Relaxed structures: In0.375Ga0.625N/In0.1875Al0.8125N on Mg0.125Zn0.875O(0001)

Each layer is strained to the substrate's lattice, and an alloy is one quasirandom cell.

Bulk In0.375Ga0.625N, strained in its (0001) plane (10 Ga, 6 In and 16 N atoms), relaxed in r2SCAN+rVV10:
32
Lattice="6.458 0 0 -3.229 5.5928 0 0 0 10.9619" pbc="T T T"
N -0.02 3.837 0.619
N 1.721 0.889 0.742
N 4.731 0.898 0.8
N 3.226 3.71 0.874
In 0.009 1.88 1.445
Ga -1.607 4.677 1.415
Ga 1.59 4.667 1.41
Ga 3.216 1.847 1.513
N -1.696 4.727 3.361
N 1.697 4.714 3.376
N 0.012 1.756 3.544
N 3.218 1.852 3.477
Ga 4.846 0.926 4.125
Ga 3.242 3.741 4.063
Ga 1.612 0.909 4.163
In -0.01 3.751 4.159
N 3.332 3.689 6.021
N 1.611 0.912 6.144
N 4.855 1.016 6.073
N -0.078 3.68 6.245
Ga 3.244 1.874 6.718
Ga -0.009 1.861 6.818
Ga -1.619 4.639 6.824
In 1.654 4.655 6.879
N 3.232 1.889 8.634
N -0.011 1.965 8.784
N -1.549 4.597 8.77
N 1.538 4.601 8.975
In 1.636 0.935 9.565
In 4.811 0.967 9.639
Ga -0.027 3.732 9.562
In 3.256 3.692 9.693

A superlattice of the two layers (18 Al, 16 Ga, 14 In and 48 N atoms), relaxed in r2SCAN:
96
Lattice="6.458 0 0 -3.229 5.5928 0 0 0 31.6946" pbc="T T T"
N 1.728 0.859 0.69
N 4.75 0.858 0.702
N 0.012 3.863 0.689
N 3.238 3.715 0.941
Ga 3.235 1.817 1.448
In 0.014 1.859 1.369
Ga -1.593 4.681 1.439
Ga 1.615 4.678 1.453
N 3.235 1.84 3.438
N -1.682 4.728 3.377
N 1.712 4.72 3.404
N 0.022 1.748 3.491
Ga 3.257 3.727 4.032
Ga 1.624 0.915 4.127
Ga 4.86 0.934 4.1
In 0.003 3.733 4.124
N 3.341 3.682 6.001
N 1.616 0.917 6.118
N 4.864 1.024 6.055
N -0.072 3.676 6.218
Ga 3.249 1.871 6.686
Ga 0 1.862 6.786
Ga -1.612 4.641 6.776
In 1.66 4.657 6.825
N 3.231 1.881 8.607
N -1.545 4.602 8.732
N -0.006 1.964 8.76
N 1.538 4.604 8.932
In 1.636 0.933 9.532
Ga -0.026 3.733 9.506
In 4.815 0.965 9.593
In 3.257 3.694 9.628
N -0.03 3.837 11.529
N 1.712 0.889 11.686
N 4.721 0.898 11.727
N 3.218 3.708 11.774
Ga -1.619 4.663 12.314
Ga 1.583 4.658 12.295
In -0.005 1.889 12.356
Ga 3.211 1.86 12.424
N -1.712 4.697 14.265
N 1.683 4.692 14.254
N 3.213 1.872 14.409
N -0.011 1.773 14.473
Ga 1.602 0.89 15.004
Ga 4.831 0.888 14.991
Ga 3.214 3.766 15.003
In -0.013 3.771 15.087
N 1.609 0.745 16.924
N 4.829 0.744 16.916
N 3.219 3.874 17.044
N -0.01 3.841 17.207
In -0.011 1.797 17.74
In 3.221 1.837 17.673
Al -1.614 4.668 17.707
Al 1.595 4.669 17.705
N -1.505 4.759 19.614
N 1.491 4.76 19.613
N 3.223 1.714 19.812
N -0.006 1.86 19.899
Al -0.006 3.775 20.298
In 3.222 3.759 20.321
Al 1.62 0.915 20.382
Al 4.826 0.915 20.383
N -0.004 3.755 22.214
N 1.615 0.922 22.279
N 4.835 0.922 22.279
N 3.225 3.735 22.437
Al -0.004 1.881 22.809
Al 3.225 1.857 22.88
Al -1.602 4.663 22.87
Al 1.595 4.663 22.87
N -0.002 1.89 24.711
N -1.602 4.66 24.733
N 1.599 4.66 24.733
N 3.227 1.873 24.767
Al 1.603 0.924 25.273
Al 4.852 0.924 25.272
Al -0.001 3.753 25.317
Al 3.227 3.765 25.305
N 1.593 0.797 27.118
N 4.867 0.797 27.116
N 0.001 3.87 27.201
N 3.23 3.893 27.219
In 3.23 1.863 27.84
Al -1.596 4.689 27.829
Al 1.599 4.689 27.829
In 0 1.876 27.934
N -1.486 4.744 29.747
N 1.496 4.746 29.747
N 3.236 1.734 29.958
N 0.005 1.871 30.093
Al 1.657 0.902 30.511
Al 4.813 0.902 30.517
Al 0.006 3.798 30.474
In 3.233 3.768 30.503

A superlattice of the two layers (20 Al, 16 Ga, 12 In and 48 N atoms), relaxed in r2SCAN:
96
Lattice="6.458 0 0 -3.229 5.5928 0 0 0 31.6946" pbc="T T T"
N 0.017 1.749 0.61
N 3.23 1.845 0.717
N -1.685 4.726 0.671
N 1.707 4.717 0.697
Ga 3.254 3.73 1.333
Ga 1.604 0.927 1.38
Ga 4.872 0.944 1.354
In -0.001 3.703 1.385
N 4.876 1.039 3.322
N 3.34 3.689 3.301
N 1.61 0.93 3.39
N -0.069 3.679 3.49
Ga 3.252 1.876 3.97
Ga 0.002 1.871 4.086
Ga -1.609 4.648 4.061
In 1.657 4.671 4.112
N 3.24 1.882 5.904
N -1.537 4.598 6.031
N -0.002 1.966 6.067
N 1.546 4.603 6.23
In 1.644 0.93 6.835
Ga -0.017 3.736 6.822
In 4.819 0.962 6.907
In 3.263 3.694 6.947
N -0.014 3.84 8.869
N 1.727 0.883 8.993
N 4.734 0.892 9.049
N 3.231 3.709 9.114
Ga 3.22 1.847 9.749
In 0.013 1.88 9.676
Ga -1.604 4.671 9.66
Ga 1.597 4.662 9.658
N -1.696 4.716 11.63
N 3.221 1.85 11.73
N 1.7 4.704 11.651
N 0.014 1.749 11.788
Ga 3.246 3.728 12.334
Ga 1.616 0.908 12.403
Ga 4.846 0.927 12.365
In -0.011 3.735 12.419
N 4.85 1.028 14.323
N 3.336 3.67 14.335
N 1.611 0.915 14.393
N -0.087 3.656 14.527
Ga 3.24 1.837 15.018
Ga -0.01 1.833 15.099
Ga -1.61 4.662 15.081
In 1.639 4.672 15.105
N 3.228 1.7 16.999
N -1.499 4.735 17.045
N -0.01 1.844 17.114
N 1.487 4.732 17.222
Al 1.622 0.923 17.682
Al 4.822 0.937 17.731
Al -0.022 3.728 17.705
In 3.248 3.691 17.722
N 1.611 0.938 19.613
N 4.821 0.954 19.645
N -0.028 3.727 19.619
N 3.219 3.728 19.838
Al -0.012 1.876 20.215
Al 1.581 4.668 20.232
Al 3.214 1.861 20.281
Al -1.613 4.668 20.25
N -0.007 1.881 22.12
N -1.612 4.668 22.127
N 1.59 4.665 22.116
N 3.215 1.869 22.171
Al 1.597 0.92 22.692
Al 4.841 0.92 22.682
Al -0.009 3.755 22.714
Al 3.217 3.767 22.705
N 1.589 0.793 24.541
N 4.856 0.792 24.533
N -0.006 3.869 24.61
N 3.222 3.887 24.64
In 3.224 1.855 25.282
Al -1.599 4.686 25.257
Al 1.588 4.687 25.257
In -0.008 1.874 25.35
N -1.481 4.744 27.191
N 1.481 4.746 27.191
N 3.231 1.719 27.415
N -0.001 1.868 27.511
Al 0.001 3.774 27.936
In 3.228 3.767 27.919
Al 1.634 0.907 27.969
Al 4.825 0.906 27.975
N 1.628 0.909 29.867
N 4.839 0.908 29.878
N 0.007 3.749 29.876
N 3.234 3.719 30.051
Al 0.009 1.839 30.415
Al 3.23 1.835 30.5
Al -1.613 4.676 30.501
Al 1.626 4.672 30.516
